Relaxed surfaces of Sr7In3O2 (Cmmm)

Miller indices refer to the conventional cell with roughly a = 5.2 Å, b = 25.6 Å, c = 5.3 Å. A slab's termination, or an adsorbate's site, needn't be the most stable one. Unless it was free, the lattice is the bulk crystal's, which may come from another functional.

A (010) slab (3 In, 2 O and 7 Sr atoms, net moment 0.3 μB), relaxed in r2SCAN with the first 3 atoms held:
12
Lattice="5.1061 0 0 0 5.2681 0 0 0 25.6283" pbc="T T F"
Sr 0 0 12.749
O 2.553 0 12.678
Sr 2.553 2.634 12.705
Sr 0 0 7.399
In 2.553 2.634 8.05
In 0 2.634 10.015
Sr 2.553 0 10.17
Sr 2.553 0 15.321
In 0 2.634 15.357
O 2.553 0 17.765
Sr 2.553 2.634 17.865
Sr 0 0 17.954

A (110) slab (18 In, 12 O and 42 Sr atoms, net moment 3 μB), relaxed in r2SCAN:
72
Lattice="10.5361 0 0 0 12.9907 0 0 0 30.4195" pbc="T T F"
Sr 0 0.337 7.805
Sr 2.926 2.557 8.245
Sr 7.61 2.557 8.245
O 0 2.64 8.31
Sr 0 5.082 8.383
O 5.268 3.024 8.455
Sr 5.268 5.38 8.456
In 2.579 7.123 9.499
In 7.958 7.123 9.499
Sr 0 9.713 9.542
Sr 5.268 10.026 9.469
In 2.563 12.529 10.11
In 7.973 12.529 10.11
Sr 5.268 2.037 10.689
Sr 0 2.22 10.734
In 2.648 4.652 11.332
In 7.888 4.652 11.332
Sr 0 6.913 11.791
Sr 5.268 7.003 11.764
O 0 9.442 12.089
Sr 2.639 9.503 12.144
O 5.268 9.495 12.071
Sr 7.897 9.503 12.144
Sr 0 12.004 12.557
Sr 5.268 11.999 12.612
Sr 2.632 1.521 13.233
O 5.268 1.532 13.231
Sr 7.904 1.521 13.233
O 0 1.552 13.25
Sr 5.268 3.983 13.735
Sr 0 3.991 13.822
In 2.633 6.298 14.17
In 7.903 6.298 14.17
Sr 0 9.072 14.702
Sr 5.268 9.091 14.719
In 2.634 11.485 15.21
In 7.902 11.485 15.21
Sr 0 0.889 15.7
Sr 5.268 0.909 15.718
In 2.635 3.682 16.249
In 7.901 3.682 16.249
Sr 5.268 5.989 16.598
Sr 0 5.998 16.684
O 0 8.448 17.189
O 5.268 8.428 17.169
Sr 2.636 8.459 17.187
Sr 7.9 8.459 17.187
Sr 0 10.972 17.808
Sr 5.268 10.967 17.862
O 0 0.486 18.348
Sr 2.629 0.477 18.275
O 5.268 0.539 18.331
Sr 7.907 0.477 18.275
Sr 5.268 3.067 18.628
Sr 0 2.978 18.656
In 2.62 5.329 19.087
In 7.916 5.329 19.087
Sr 5.268 7.76 19.685
Sr 0 7.943 19.731
In 2.705 10.442 20.309
In 7.831 10.442 20.309
Sr 5.268 0.268 20.877
In 2.689 2.857 20.92
In 7.847 2.857 20.92
Sr 0 12.945 20.95
Sr 0 4.6 21.963
Sr 5.268 4.899 22.037
O 0 6.956 21.964
O 5.268 7.34 22.109
Sr 2.342 7.424 22.175
Sr 8.194 7.424 22.175
Sr 5.268 9.643 22.615

A (041) slab (18 In, 12 O and 42 Sr atoms, net moment 5 μB), relaxed in r2SCAN with the first 26 atoms held:
72
Lattice="10.2122 0 0 -2.553 16.5303 0 0 0 27.5779" pbc="T T F"
Sr 0 3.358 11.759
Sr 5.106 3.358 11.759
Sr 0 7.039 12.133
Sr 5.106 7.039 12.133
Sr 0 10.672 12.546
Sr 5.106 10.672 12.546
In 0 14.125 13.108
In 5.106 14.125 13.108
O 0 1.335 13.432
O 5.106 1.335 13.432
Sr 2.553 1.389 13.388
Sr 7.659 1.389 13.388
In 2.553 5.037 13.789
In 7.659 5.037 13.789
O 0 8.738 14.145
O 5.106 8.738 14.145
Sr 2.553 8.684 14.19
Sr 7.659 8.684 14.19
In 2.553 12.479 14.47
In 7.659 12.479 14.47
Sr 2.553 15.932 15.032
Sr 7.659 15.932 15.032
Sr 0 3.034 15.445
Sr 5.106 3.034 15.445
Sr 0 6.716 15.819
Sr 5.106 6.716 15.819
Sr 5.109 2.175 7.875
Sr 7.656 16.516 7.917
Sr -0.001 3.734 8.139
Sr 5.109 7.316 8.443
Sr -0.006 7.482 8.459
Sr 0.274 14.524 9.128
Sr 4.861 14.528 9.126
In 5.06 10.593 9.285
In 0.057 10.691 9.277
O 7.613 14.704 9.362
In 2.408 1.648 9.727
In 7.803 1.658 9.73
O 2.562 14.484 9.691
O 0 5.38 9.949
Sr 2.64 5.273 10.124
Sr 7.572 5.274 10.128
O 5.105 5.592 10.181
In 2.55 8.997 10.349
In 7.661 9.009 10.341
Sr 7.65 12.559 10.507
Sr 2.566 12.497 10.933
Sr 2.556 16.225 11.322
Sr 7.658 16.049 11.436
Sr 5.107 10.554 16.142
Sr -0.003 10.379 16.256
Sr -0.013 14.106 16.645
Sr 5.115 14.044 17.071
In 2.556 1.077 17.229
In 7.657 1.064 17.237
O 0.001 4.481 17.397
Sr 2.467 4.801 17.454
Sr 7.746 4.799 17.45
O 5.106 4.693 17.629
In 7.515 8.415 17.848
In 2.698 8.425 17.851
O -0.009 12.119 17.887
O 5.152 11.899 18.216
In 2.496 15.913 18.301
In 7.705 16.01 18.293
Sr 2.279 12.079 18.45
Sr 7.904 12.076 18.452
Sr 5.112 2.592 19.119
Sr -0.003 2.757 19.134
Sr 5.108 6.339 19.439
Sr -0.003 7.898 19.703
Sr 5.109 10.088 19.661

A (131) slab (12 In, 8 O and 28 Sr atoms), relaxed in r2SCAN with the first 17 atoms held:
48
Lattice="7.3365 0 0 -2.0059 13.874 0 0 0 28.8471" pbc="T T F"
Sr -0.344 13.669 12.372
Sr 3.325 13.709 12.39
O -0.229 5.317 12.76
In 5.216 10.461 12.984
Sr 1.548 10.614 13.05
Sr -0.229 7.62 13.754
In 3.439 7.773 13.82
O 1.548 12.917 14.045
Sr 5.331 4.525 14.415
Sr 1.662 4.566 14.432
In -0.115 1.453 15.085
Sr 3.554 1.453 15.085
Sr 3.439 12.215 15.738
Sr -0.229 12.255 15.756
O 3.554 3.863 16.126
In 1.662 9.007 16.35
Sr 5.331 9.16 16.416
Sr 3.46 5.21 7.825
Sr 0.393 7.572 8.025
In -0.542 4.295 8.509
O 2.518 6.982 9.036
Sr 5.188 1.294 9.088
Sr 1.507 1.543 9.066
Sr 5.281 12.06 9.536
In 1.474 12.093 9.705
Sr 3.188 9.046 10.079
O 7.107 0.535 10.545
In -0.486 9.329 10.664
Sr 1.564 5.895 11.013
Sr 5.307 6.068 11.136
In 3.437 2.944 11.701
Sr -0.262 2.903 11.807
Sr 3.435 6.176 17.067
In -0.054 6.318 17.188
O 5.309 11.507 17.384
Sr 5.567 3.262 17.646
Sr 1.905 3.03 17.976
In 1.671 13.844 18.242
Sr 0.017 0.123 18.398
Sr -0.125 10.841 19.283
Sr 3.482 10.89 19.266
O 6.987 2.41 19.439
In 5.473 7.286 19.551
Sr 1.768 7.733 20.072
O 1.685 9.946 20.22
In 3.803 4.88 20.357
Sr 0.006 4.428 20.664
Sr 4.997 1.611 20.76

A (100) slab (15 In, 10 O and 35 Sr atoms, net moment 4.2 μB), relaxed in r2SCAN:
60
Lattice="5.2681 0 0 0 25.4748 0 0 0 25.6122" pbc="T T F"
Sr 0 5.113 7.376
Sr 0 20.362 7.376
Sr 0 0 7.59
Sr 0 10.13 7.641
Sr 0 15.345 7.641
O 0 2.632 7.761
Sr 2.634 2.583 7.75
O 0 22.843 7.761
Sr 2.634 22.892 7.75
In 2.634 7.255 8.006
In 2.634 18.219 8.006
In 2.634 12.737 8.073
In 2.634 0 10.147
Sr 0 2.571 10.229
O 0 10.048 10.212
O 0 15.427 10.212
Sr 0 22.904 10.229
In 2.634 5.184 10.278
Sr 0 7.524 10.268
Sr 2.634 10.056 10.282
Sr 0 12.737 10.288
Sr 2.634 15.419 10.282
Sr 0 17.95 10.268
In 2.634 20.291 10.278
Sr 0 0 12.806
Sr 2.634 2.546 12.806
O 0 2.566 12.806
Sr 0 5.066 12.806
In 2.634 7.36 12.806
Sr 0 10.117 12.806
In 2.634 12.737 12.806
Sr 0 15.358 12.806
In 2.634 18.115 12.806
Sr 0 20.409 12.806
O 0 22.909 12.806
Sr 2.634 22.929 12.806
In 2.634 5.184 15.334
Sr 0 7.524 15.344
Sr 2.634 10.056 15.33
Sr 0 12.737 15.324
Sr 2.634 15.419 15.33
Sr 0 17.95 15.344
In 2.634 20.291 15.334
Sr 0 2.571 15.383
O 0 10.048 15.4
O 0 15.427 15.4
Sr 0 22.904 15.383
In 2.634 0 15.465
In 2.634 12.737 17.539
In 2.634 7.255 17.606
In 2.634 18.219 17.606
O 0 2.632 17.851
Sr 2.634 2.583 17.862
O 0 22.843 17.851
Sr 2.634 22.892 17.862
Sr 0 0 18.022
Sr 0 10.13 17.971
Sr 0 15.345 17.971
Sr 0 5.113 18.236
Sr 0 20.362 18.236

A (191) slab (15 In, 10 O and 35 Sr atoms, net moment 1 μB), relaxed in r2SCAN with the first 22 atoms held:
60
Lattice="7.3365 0 0 1.3188 20.8437 0 0 0 26.6373" pbc="T T F"
In 3.439 5.804 11.279
Sr 7.107 5.804 11.279
O 3.554 1.298 11.442
In 4.987 17.604 11.564
Sr 1.319 17.706 11.696
Sr 1.548 8.817 12.181
Sr 5.216 8.843 12.216
Sr 3.096 20.734 12.618
Sr 6.764 20.707 12.583
Sr 3.325 11.844 13.103
In 6.993 11.946 13.235
O 7.107 7.409 13.357
Sr 3.554 2.902 13.52
In 7.222 2.902 13.52
O 1.319 19.24 13.682
In 1.433 14.702 13.805
Sr 5.102 14.804 13.937
Sr 5.331 5.914 14.422
Sr 1.662 5.941 14.456
Sr 3.21 17.805 14.824
Sr 6.878 17.832 14.858
Sr 7.107 8.942 15.343
Sr 7.195 14.524 7.304
Sr 1.374 5.546 8.045
Sr 5.245 5.502 8.231
Sr 3.273 16.983 8.56
In 6.827 17.761 8.825
Sr 3.305 8.744 9.026
In 6.961 8.557 9.081
O 6.9 13.192 9.093
O 7.096 4.31 9.31
Sr 4.868 20.497 9.346
In 8.543 20.303 9.455
Sr 5.045 11.852 9.737
Sr 1.305 11.789 9.928
Sr 1.63 2.737 10.326
Sr 5.433 2.674 10.347
Sr 6.809 14.79 10.849
O 3.309 10.298 11.004
In 3.139 14.8 11.167
In 3.482 9.007 15.395
In 3.644 0.127 15.567
O 3.544 4.571 15.683
Sr 7.307 0.023 15.782
O 5.072 16.357 15.784
In 5.281 11.83 15.889
Sr 1.613 11.906 16.652
Sr 1.747 3.006 16.763
Sr 5.474 2.965 16.818
Sr 7.009 15.078 17.241
Sr 3.34 15.153 17.332
O 7.302 1.67 17.552
In 7.204 6.286 17.557
Sr 3.623 6.074 17.663
O 1.514 13.898 17.672
In 1.456 18.184 17.948
In 1.617 8.65 18.137
Sr 5.111 18.962 18.207
Sr 5.164 9.574 18.423
Sr 0.168 0.446 19.413

A (201) slab (15 In, 10 O and 35 Sr atoms, net moment 0.3 μB), relaxed in r2SCAN with the first 17 atoms held:
60
Lattice="11.7082 0 0 -5.8541 12.7374 0 0 0 26.8873" pbc="T T F"
In 5.711 0 12.295
Sr -0.144 2.598 12.295
In 5.711 5.301 12.295
In -0.144 7.437 12.295
Sr 5.711 10.139 12.295
Sr 9.194 0 13.444
Sr 3.34 2.555 13.444
O 9.194 2.625 13.444
Sr 9.194 5.134 13.444
Sr 3.34 7.603 13.444
O 3.34 10.112 13.444
Sr -2.514 10.183 13.444
In 0.97 0 14.592
Sr 6.824 2.598 14.592
In 0.97 5.301 14.592
In 6.824 7.437 14.592
Sr 0.97 10.139 14.592
Sr 8.344 1.517 7.73
Sr 3.308 9.668 7.875
In 3.461 5.739 8.141
Sr 7.12 5.239 8.594
Sr 0.344 7.509 8.702
Sr 0.933 2.655 8.836
Sr -0.349 11.384 8.844
O 6.983 2.927 8.949
O 1.236 9.693 8.876
Sr -4.604 10.296 8.936
Sr 4.733 2.677 9.786
In 4.667 12.641 9.908
In 4.84 7.483 10.127
In -1.335 5.083 10.183
Sr 8.06 2.536 11.113
O 2.144 2.607 11.069
Sr -3.408 7.749 11.125
Sr 2.092 10.113 11.149
Sr 2.311 0.01 11.238
Sr 2.186 5.137 11.166
O -3.833 10.196 11.214
Sr -1.291 7.588 15.73
Sr -1.376 12.698 15.687
O 4.484 2.578 15.79
Sr 10.353 2.638 15.768
Sr 4.364 5.09 15.759
O -1.283 10.109 15.797
Sr 4.416 10.156 15.814
In 2.156 7.575 16.685
In 7.692 5.307 16.762
In 8.019 0.168 17.002
Sr 1.864 2.393 16.993
Sr -3.735 10.003 16.967
O 5.727 9.968 17.836
O -0.29 3.144 17.928
Sr 5.544 2.407 18.05
Sr -0.069 10.181 18.124
Sr 0.433 5.369 18.393
Sr 5.448 7.713 18.362
Sr 5.41 12.137 18.59
In -2.624 6.962 18.754
In -2.719 12.668 18.897
Sr 9.352 3.208 19.006

A (021) slab (9 In, 6 O and 21 Sr atoms, net moment 3.6 μB), relaxed in r2SCAN with the first 17 atoms held:
36
Lattice="5.1061 0 0 -2.553 13.7838 0 0 0 30.5256" pbc="T T F"
In 2.553 1.007 12.096
Sr 0 6.758 12.568
Sr 2.553 12.389 13.089
O 0 4.439 13.527
Sr 2.553 4.374 13.554
In 0 9.892 14.122
Sr 0 2.013 14.53
In 2.553 7.918 14.939
Sr 0 13.437 15.507
O 2.553 13.371 15.534
Sr 0 5.421 15.971
Sr 2.553 11.053 16.493
In 2.553 3.02 16.964
Sr 0 8.771 17.436
Sr 0 0.619 17.958
Sr 2.553 6.388 18.422
O 0 6.453 18.395
Sr 0 4.795 7.753
Sr 2.553 2.369 8.706
O 0 2.568 8.829
In 0 7.705 9.451
Sr 0 0.055 9.765
In 2.553 5.829 9.984
Sr 0 11.369 10.467
O 2.553 11.536 10.78
Sr 0 3.43 11.125
Sr 2.553 9.12 11.379
In 0 11.837 19.105
Sr 0 4.016 19.292
In 2.553 9.854 19.64
Sr 2.553 1.546 20.34
O 0 1.445 20.502
Sr 0 7.426 20.953
Sr 2.553 12.809 21.381
In 2.553 4.845 21.476
Sr 0 2.837 22.705

A (132) slab (15 In, 10 O and 35 Sr atoms, net moment 0.5 μB), relaxed in r2SCAN with the first 25 atoms held:
60
Lattice="11.4909 0 0 -4.6841 13.2125 0 0 0 28.0415" pbc="T T F"
Sr 0 0 11.764
In 8.014 5.421 12.044
Sr 4.538 10.439 12.213
O 0 2.531 12.462
Sr 5.745 2.505 12.455
Sr 2.269 7.641 12.656
In -1.208 12.901 12.892
Sr 0 4.95 13.128
Sr -3.477 10.085 13.33
O 2.269 10.06 13.323
Sr 9.222 2.152 13.571
In 5.745 7.169 13.74
Sr 2.269 12.59 14.021
In 3.477 4.799 14.301
Sr 0 9.817 14.47
Sr 1.208 1.883 14.711
O 6.953 1.909 14.718
Sr -2.269 7.019 14.913
In 5.745 12.279 15.149
Sr 6.953 4.327 15.385
O -2.269 9.438 15.58
Sr 3.477 9.463 15.587
Sr 4.684 1.53 15.828
In 1.208 6.547 15.997
Sr -2.269 11.968 16.277
Sr 1.68 11.704 7.846
Sr -0.241 8.472 8.351
Sr 6.02 2.455 8.891
O -0.076 10.739 8.927
Sr 5.508 11.299 8.873
In 3.267 8.562 9.311
Sr -2.17 11.412 9.771
In 1.161 5.969 9.999
Sr 10.08 3.374 10.199
Sr 7.083 8.309 10.265
O 4.596 3.25 10.472
In 8.108 0.291 10.586
Sr 4.599 5.579 10.752
O 6.789 10.733 10.943
Sr 2.367 2.693 11.091
Sr 1.006 10.735 11.135
In -1.226 7.728 11.546
In -1.011 4.232 16.495
Sr 6.993 9.143 16.782
Sr 8.21 1.272 16.921
O 2.432 1.266 17.071
Sr 4.562 6.5 17.426
O 4.736 8.808 17.505
In 1.271 11.744 17.511
Sr 2.201 3.663 17.744
In 8.035 5.967 18.019
Sr -0.817 8.761 17.971
Sr -0.104 0.689 18.261
In 5.922 3.479 18.726
Sr 4.367 10.463 18.99
Sr 3.586 0.544 19.181
O 9.239 1.306 19.156
In -3.431 11.028 19.441
Sr 9.54 3.568 19.694
Sr 7.367 0.609 20.257

A (281) slab (18 In, 12 O and 42 Sr atoms, net moment 3.6 μB), relaxed in r2SCAN with the first 27 atoms held:
72
Lattice="11.7082 0 0 -1.4005 15.7065 0 0 0 26.3696" pbc="T T F"
Sr 0.97 12.927 11.083
Sr 2.227 6.852 11.217
In 3.484 0.672 11.426
Sr 3.34 10.199 11.636
Sr 4.597 4.124 11.769
Sr 4.454 13.635 11.989
O 10.308 13.578 12.031
In 5.711 7.659 12.051
Sr 6.968 1.344 12.358
O 2.227 4.817 12.685
Sr 8.081 4.76 12.726
In 6.824 10.736 12.665
Sr 7.937 14.271 12.947
Sr 9.194 8.196 13.08
In 10.451 2.016 13.289
Sr 10.308 11.543 13.499
Sr -0.144 5.468 13.632
In 0.97 9.004 13.914
O 5.567 14.922 13.894
Sr -0.287 14.979 13.853
Sr 2.227 2.688 14.221
O 9.194 6.162 14.548
In 2.083 12.08 14.528
Sr 3.34 6.104 14.589
Sr 3.197 15.616 14.81
Sr 4.454 9.541 14.943
In 5.711 3.361 15.153
Sr 1.572 1.876 7.611
Sr 0.716 6.706 7.883
In 0.189 14.098 7.886
Sr 1.923 10.855 8.338
In 3.556 4.951 8.504
Sr 3.358 14.261 8.593
O 7.867 10.925 8.754
In 4.395 7.964 8.928
Sr 5.73 11.472 8.945
Sr 5.668 2.148 9.048
O -0.018 2.082 9.236
Sr 6.878 5.567 9.335
Sr 8.269 8.887 9.535
In 6.571 15.122 9.648
Sr 9.489 2.77 9.702
Sr 9.245 12.38 9.771
O 3.189 12.183 10.058
In 10.361 6.228 10.393
Sr 11.683 0.041 10.485
O 6.868 3.522 10.711
Sr 1.116 3.49 10.791
In -0.117 9.333 10.782
Sr 6.864 6.908 15.285
Sr 5.651 12.87 15.305
Sr 8.098 0.556 15.728
O 2.335 0.532 15.849
In 7.976 10.388 15.81
Sr 9.114 4.017 16.151
In 9.185 13.504 16.187
O 4.749 7.543 16.517
Sr 10.352 7.435 16.68
Sr 11.378 1.311 16.905
In 1.253 4.655 16.96
Sr -0.341 10.855 17.048
Sr 0.903 14.219 17.261
O 9.147 1.978 17.375
Sr 3.496 1.914 17.566
In 3.401 11.765 17.574
Sr 2.118 8.149 17.804
O 0.001 8.796 17.836
Sr 4.787 5.44 17.89
In 4.236 14.741 18.011
Sr 5.851 9.021 18.168
Sr 7.097 13.056 18.685
Sr 7.487 1.831 18.946

A (111) slab (9 In, 6 O and 21 Sr atoms, net moment 0.3 μB), relaxed in r2SCAN with the first 14 atoms held:
36
Lattice="7.3365 0 0 1.7769 12.8686 0 0 0 26.281" pbc="T T F"
Sr 1.777 2.79 11.323
Sr 5.445 2.833 11.329
In 5.445 7.622 12.018
Sr 1.777 7.787 12.042
O 1.777 10.27 12.399
Sr 0 0 12.773
In 3.668 0 12.773
O 7.337 2.598 13.147
Sr 7.337 5.082 13.505
In 3.668 5.247 13.529
Sr 3.668 10.036 14.218
Sr 7.337 10.079 14.224
Sr 1.891 2.311 14.958
Sr 5.56 2.267 14.952
Sr 1.111 3.525 8
Sr 5.461 8.758 8.054
In 1.691 7.94 8.56
Sr 3.596 0.487 8.878
O 5.392 10.867 9.03
In 7.232 0.591 9.328
O 3.072 3.165 9.352
Sr 3.754 5.475 9.626
In 7.157 6.013 9.933
Sr 3.498 10.622 10.455
Sr 7.199 10.627 10.566
Sr 5.458 7.183 15.536
In 1.921 7.054 15.66
O 5.574 9.601 16.15
In 1.903 12.122 16.383
Sr 5.691 12.555 16.685
O 3.3 2.069 16.91
In 7.441 4.833 17.049
Sr 3.71 4.425 17.427
Sr 7.432 9.186 17.711
Sr 3.801 9.594 17.821
Sr 1.242 1.726 18.321

A (171) slab (12 In, 8 O and 28 Sr atoms, net moment 1.3 μB), relaxed in r2SCAN with the first 18 atoms held:
48
Lattice="7.3365 0 0 -2.235 18.0809 0 0 0 25.7627" pbc="T T F"
In -0.344 11.541 10.94
In 1.433 14.347 11.165
Sr 5.102 14.464 11.283
O -0.229 7.054 11.624
Sr -0.458 17.582 11.822
Sr 3.21 17.552 11.791
In -0.115 2.602 12.344
Sr 3.554 2.602 12.344
Sr 1.662 5.734 12.897
Sr 5.331 5.703 12.866
O 5.102 16.232 13.064
Sr -0.229 8.821 13.405
In 3.439 8.939 13.523
In 5.216 11.744 13.748
Sr 1.548 11.862 13.866
O 3.554 4.452 14.207
Sr -0.344 14.949 14.374
Sr 3.325 14.98 14.405
Sr 3.663 10.661 7.341
Sr -0.309 13.386 8.164
In 3.315 14.074 8.389
O -0.174 3.178 8.46
In 5.022 16.658 8.668
Sr 1.352 16.815 8.717
Sr 1.598 1.99 9.068
Sr 5.342 2.042 9.053
O 3.399 9.617 9.309
Sr -0.201 5.153 9.5
In 3.451 5.113 9.925
Sr 1.565 8.353 10.162
Sr 5.187 8.349 10.271
O 3.573 0.559 10.374
Sr 3.314 11.44 10.823
In 3.655 0.066 14.731
Sr 5.054 18.067 14.964
Sr 1.767 3.042 15.52
Sr 5.498 3.08 15.637
O 1.603 13.557 15.621
In -0.097 6.381 15.928
Sr 3.444 6.229 16.033
In 1.758 9.211 16.229
O -0.019 1.835 16.507
Sr 5.498 9.251 16.631
Sr 3.5 12.566 16.899
Sr -0.023 12.713 17.2
In 5.305 15.583 17.435
Sr 1.652 16.529 17.621
Sr 0.257 0.832 18.488
